Relaxed structures: Im-3m Na(110) on I4/mmm WSi2(001)

10 cells of Na(110) on 12 of WSi2(001), with [1-1-1] along [120]; the film is strained by +0.9% and −1.4% in the plane and +0.1% along its normal. The learned potential PET-MAD placed the film on the substrate, for up to three pairs of terminations. DFT then relaxed up to 6 Å on each side of the interface, with the rest of the substrate held and the rest of the film rigid, and the same atoms of each slab alone.

The interface (Na40Si72W36), relaxed in r2SCAN+rVV10:
148
Lattice="3.2036 6.4072 0 -16.018 6.4072 0 0 0 34.56" pbc="T T F"
Si -1.596 1.6 6.622
Si -11.207 4.804 6.622
Si -8.003 4.804 6.622
Si -4.8 4.804 6.622
Si -1.596 4.804 6.622
Si 1.607 4.804 6.622
Si -14.411 8.007 6.622
Si -11.207 8.007 6.622
Si -8.003 8.007 6.622
Si -4.8 8.007 6.622
Si -1.596 8.007 6.622
Si -11.207 11.211 6.622
W -6.405 3.203 7.899
W -3.201 3.203 7.899
W 0.003 3.203 7.899
W -16.015 6.407 7.899
W -12.812 6.407 7.899
W -9.608 6.407 7.899
W -6.405 6.407 7.899
W -3.201 6.407 7.899
W 0.003 6.407 7.899
W -12.812 9.61 7.899
W -9.608 9.61 7.899
W -6.405 9.61 7.899
Si -1.598 1.6 9.149
Si -11.209 4.804 9.149
Si -8.005 4.804 9.149
Si -4.802 4.804 9.149
Si -1.598 4.804 9.149
Si 1.605 4.804 9.149
Si -14.413 8.007 9.149
Si -11.209 8.007 9.149
Si -8.005 8.007 9.149
Si -4.802 8.007 9.149
Si -1.598 8.007 9.149
Si -11.209 11.211 9.149
Si 0.001 -0.001 10.454
Si -6.406 3.203 10.454
Si -3.202 3.203 10.454
Si 0.001 3.203 10.454
Si -12.813 6.406 10.454
Si -9.609 6.406 10.454
Si -6.406 6.406 10.454
Si -3.202 6.406 10.454
Si 0.001 6.406 10.454
Si -12.813 9.61 10.454
Si -9.61 9.61 10.454
Si -6.406 9.61 10.454
W -1.602 1.602 11.744
W -11.213 4.805 11.744
W -8.009 4.805 11.744
W -4.805 4.805 11.744
W -1.602 4.805 11.744
W 1.602 4.805 11.744
W -14.416 8.009 11.744
W -11.213 8.009 11.744
W -8.009 8.009 11.744
W -4.805 8.009 11.744
W -1.602 8.009 11.744
W -11.213 11.213 11.744
Si -3.201 3.204 13.046
Si 0 3.204 13.046
Si -9.612 6.406 13.047
Si -6.407 6.407 13.046
Si -3.204 6.406 13.046
Si -0.002 6.406 13.046
Si -12.814 9.611 13.046
Si -9.61 9.612 13.047
Si 0.001 0.001 13.056
Si -6.408 3.203 13.056
Si -12.812 6.41 13.05
Si -6.41 9.608 13.05
Si -1.609 1.597 14.359
Si -11.213 4.806 14.365
Si -8.02 4.798 14.361
Si -4.811 4.806 14.358
Si -1.603 4.805 14.362
Si 1.605 4.804 14.358
Si -14.419 8.012 14.363
Si -11.212 8.018 14.362
Si -8.01 7.999 14.363
Si -4.805 8.006 14.363
Si -1.597 8.013 14.359
Si -11.203 11.219 14.361
W -6.406 3.202 15.616
W -3.208 3.218 15.606
W -0.017 3.204 15.606
W -12.808 6.424 15.614
W -9.625 6.419 15.612
W -6.418 6.396 15.606
W -3.19 6.406 15.607
W 0.001 6.391 15.606
W 3.2 6.408 15.616
W -12.805 9.622 15.605
W -9.598 9.599 15.612
W -6.415 9.594 15.615
Si -1.662 1.623 16.91
Si 1.583 4.75 16.913
Si -11.214 4.806 16.934
Si -8.063 4.819 16.908
Si -4.787 4.86 16.915
Si -4.816 7.945 16.916
Si -1.544 7.985 16.91
Si -14.407 8.073 16.915
Si -11.158 11.2 16.909
Si -1.605 4.804 16.97
Si -7.983 7.966 16.957
Si -11.24 8.053 16.956
Na -0.119 2.981 19.034
Na -9.766 6.408 19.015
Na -3.078 6.632 19.044
Na -9.457 9.615 19.018
Na -3.624 3.247 19.066
Na -6.464 6.059 19.067
Na 0.419 6.353 19.064
Na -13.174 6.523 19.051
Na -6.043 9.504 19.053
Na -12.757 9.965 19.063
Na 0.139 0.568 21.828
Na -6.506 2.782 21.802
Na -11.587 7.878 22.053
Na -7.584 8.259 22.062
Na -2.24 3.326 22.177
Na 1.67 3.864 22.191
Na -9.171 5.096 22.201
Na -4.828 5.899 22.2
Na -0.837 6.599 22.206
Na -9.987 11.043 22.2
Na -4.451 2.979 24.971
Na -0.286 3.62 24.971
Na -11.178 4.901 24.971
Na -7.014 5.542 24.971
Na -2.849 6.183 24.971
Na 1.316 6.823 24.971
Na -13.741 7.464 24.971
Na -9.576 8.105 24.971
Na -5.412 8.745 24.971
Na -12.139 10.668 24.971
Na 0.195 0.741 27.93
Na -6.533 2.663 27.93
Na -2.368 3.303 27.93
Na 1.796 3.944 27.93
Na -9.096 5.226 27.93
Na -4.931 5.866 27.93
Na -0.766 6.507 27.93
Na -11.659 7.788 27.93
Na -7.494 8.429 27.93
Na -10.057 10.992 27.93

The strained slab of Im-3m Na(110) alone (Na40), relaxed in r2SCAN+rVV10:
40
Lattice="3.2036 6.4072 0 -16.018 6.4072 0 0 0 22.4" pbc="T T F"
Na -4.448 2.983 6.88
Na -0.275 3.607 6.904
Na -11.158 4.919 6.918
Na -7.007 5.549 6.911
Na -2.835 6.178 6.911
Na 1.304 6.821 6.897
Na -13.729 7.458 6.911
Na -9.551 8.125 6.879
Na -5.404 8.75 6.886
Na -12.13 10.667 6.881
Na 0.188 0.759 9.766
Na -6.52 2.673 9.751
Na -2.377 3.316 9.755
Na 1.816 3.951 9.761
Na -9.082 5.237 9.77
Na -4.934 5.888 9.773
Na -0.755 6.509 9.773
Na -11.63 7.81 9.751
Na -7.492 8.449 9.754
Na -10.056 11.025 9.766
Na -4.44 2.987 12.706
Na -0.275 3.628 12.706
Na -11.168 4.909 12.706
Na -7.003 5.55 12.706
Na -2.838 6.19 12.706
Na 1.326 6.831 12.706
Na -13.731 7.472 12.706
Na -9.566 8.113 12.706
Na -5.401 8.753 12.706
Na -12.129 10.675 12.706
Na 0.205 0.748 15.665
Na -6.522 2.671 15.665
Na -2.358 3.311 15.665
Na 1.807 3.952 15.665
Na -9.085 5.233 15.665
Na -4.921 5.874 15.665
Na -0.756 6.515 15.665
Na -11.648 7.796 15.665
Na -7.483 8.437 15.665
Na -10.046 11 15.665
